Relaxed point defects in GaInSeTe (Pnma)

Each is one defect in a periodic cell, named by the atoms that it adds and removes. Nearby atoms may have rearranged, and its site needn't be the most stable one. Unless it was free, the lattice is the bulk crystal's, which may come from another functional.

In in place of one Te atom (Ga16In17Se16Te15, charge -2, atomic moments summing to 0.5 μB), loosely relaxed in r2SCAN+rVV10:
64
Lattice="0 8.0945 -6.995 0 -8.0945 -6.995 -16.9808 0 0" pbc="T T T"
Ga -5.752 1.003 -12.349
In -3.133 1.001 -12.254
Ga -13.932 1.013 -12.167
In -11.266 1.008 -12.106
Te -7.051 -1.014 -11.202
Te -7.061 3.01 -11.2
Se -1.849 -1.021 -11.088
Se -1.852 3.016 -11.077
Se -15.161 -2.981 -9.905
Se -15.024 1.009 -9.933
Te -10.06 -3.075 -9.785
In -9.668 1.005 -9.833
Ga -2.907 -5.069 -8.865
Ga -2.93 -1.024 -8.884
Ga -2.93 3.019 -8.868
In -5.521 -5.075 -8.771
In -5.553 -1.022 -8.768
In -5.554 3.015 -8.77
Ga -11.346 -5.055 -8.669
In -13.95 -5.043 -8.747
In -13.678 -1.003 -8.746
In -13.684 3.027 -8.745
Ga -11.001 -0.868 -8.622
Ga -11.009 2.878 -8.631
Te -1.642 -7.098 -7.699
Te -1.621 -3.036 -7.732
Te -1.62 0.994 -7.745
Te -1.619 5.035 -7.731
Se -6.782 -7.099 -7.581
Se -6.784 -3.055 -7.574
Se -6.834 0.996 -7.587
Se -6.787 5.048 -7.58
Se -10.247 -5.015 -6.514
Se -10.245 7.028 -6.51
Te -15.383 -5.078 -6.281
Se -10.217 -1.059 -6.277
Te -15.346 -1.012 -6.332
Te -15.341 3.032 -6.324
Se -10.222 3.071 -6.287
Te -15.384 7.102 -6.28
Ga -5.713 -3.07 -5.358
Ga -5.687 0.99 -5.387
Ga -5.716 5.062 -5.366
In -3.09 -3.031 -5.275
In -3.067 0.998 -5.271
In -3.093 5.025 -5.276
In -11.518 -3.092 -5.217
In -11.491 1.006 -5.227
In -11.517 5.105 -5.218
Ga -14.126 -3.038 -5.133
Ga -14.105 1.005 -5.138
Ga -14.125 5.066 -5.13
Te -6.971 -1.021 -4.216
Te -6.966 3.009 -4.222
Se -1.798 -1.026 -4.073
Se -1.803 3.023 -4.066
Se -15.166 -3.09 -2.914
Se -15.207 1.01 -2.941
Te -10.054 -3.011 -2.793
Te -10.087 0.997 -2.766
Ga -2.903 -1.031 -1.88
In -13.953 -1.032 -1.752
In -5.518 -1.029 -1.778
Ga -11.349 -1.043 -1.671
